Relaxed point defects in Ga2Se3 (Cc)

Each is one defect in a periodic cell, named by the atoms that it adds and removes. Nearby atoms may have rearranged, and its site needn't be the most stable one. Unless it was free, the lattice is the bulk crystal's, which may come from another functional.

One interstitial S atom (Ga28SSe42), relaxed in r2SCAN with the lattice free:
71
Lattice="0.0892 -11.9373 0.0089 11.3748 -0.0904 6.2657 -1.0485 17.9027 12.6837" pbc="T T T"
Se 0.136 -6.955 2.405
Se 3.46 -1.094 2.388
Se 0.262 0.926 2.437
Se 3.646 -5.019 2.483
Se 0.124 -3.061 2.511
Se 3.437 -8.865 2.611
Ga 2.288 -6.872 3.325
Ga 2.486 -3.021 3.257
Se 9.236 -11.025 5.394
Se 9.307 -6.964 5.55
Se 5.794 -4.972 5.455
Se 2.4 1.012 5.516
Se 5.813 2.954 5.547
Se 9.215 -3.016 5.593
Se 5.946 -0.975 5.57
Se 2.442 -2.936 5.701
Se 2.486 5.081 5.742
Ga 11.408 -11.003 6.272
Ga 8.265 -9.076 6.269
Ga 7.975 -5.033 6.294
Ga 4.827 -3.02 6.336
Ga 4.599 0.955 6.309
Ga 1.432 2.955 6.413
Ga 1.138 7.002 6.454
Se 4.851 4.791 8.543
Se 8.127 -1.12 8.596
Se 8.283 -5.102 8.731
Se 1.325 -1.032 8.665
Se 8.168 2.775 8.718
Se 4.759 -3.054 8.784
Se 4.849 0.886 8.771
Se 1.368 2.932 8.865
Se 1.373 6.951 8.895
Ga 7.138 -3.051 9.492
Ga 10.303 -1.101 9.454
Ga 3.51 -1.039 9.495
Ga 10.519 2.883 9.476
Ga 3.75 2.952 9.536
Ga 7.013 4.797 9.462
Ga 0.107 4.947 9.571
Ga 0.197 9.01 9.579
Se 4.051 6.431 11.199
Se 7.036 0.876 11.783
Se 10.364 6.926 11.8
Se 10.568 -1.019 11.9
Se 10.453 2.916 11.933
Se 7.416 4.773 11.885
Se 6.994 8.878 11.929
Se 0.173 12.984 11.851
Se 3.708 3.007 11.994
Se 0.343 5.037 12.002
Se -0.049 9.165 12.005
Se 3.647 10.984 11.957
Ga 6.013 6.687 12.49
Ga 9.216 0.902 12.633
Ga 9.356 8.873 12.641
Ga 6.092 2.843 12.656
Ga 2.352 12.962 12.704
Ga -0.846 14.907 12.743
Ga 2.258 9.212 12.829
S 2.94 7.128 12.965
Se 9.324 4.83 14.94
Se 5.842 10.836 14.913
Se 5.967 6.82 14.971
Se 9.232 8.817 15.086
Se 9.358 12.782 15.074
Se 5.874 14.778 15.103
Ga 4.828 8.895 15.765
Ga 8.011 10.848 15.786
Ga 8.236 14.841 15.828
Ga 4.632 16.81 15.799
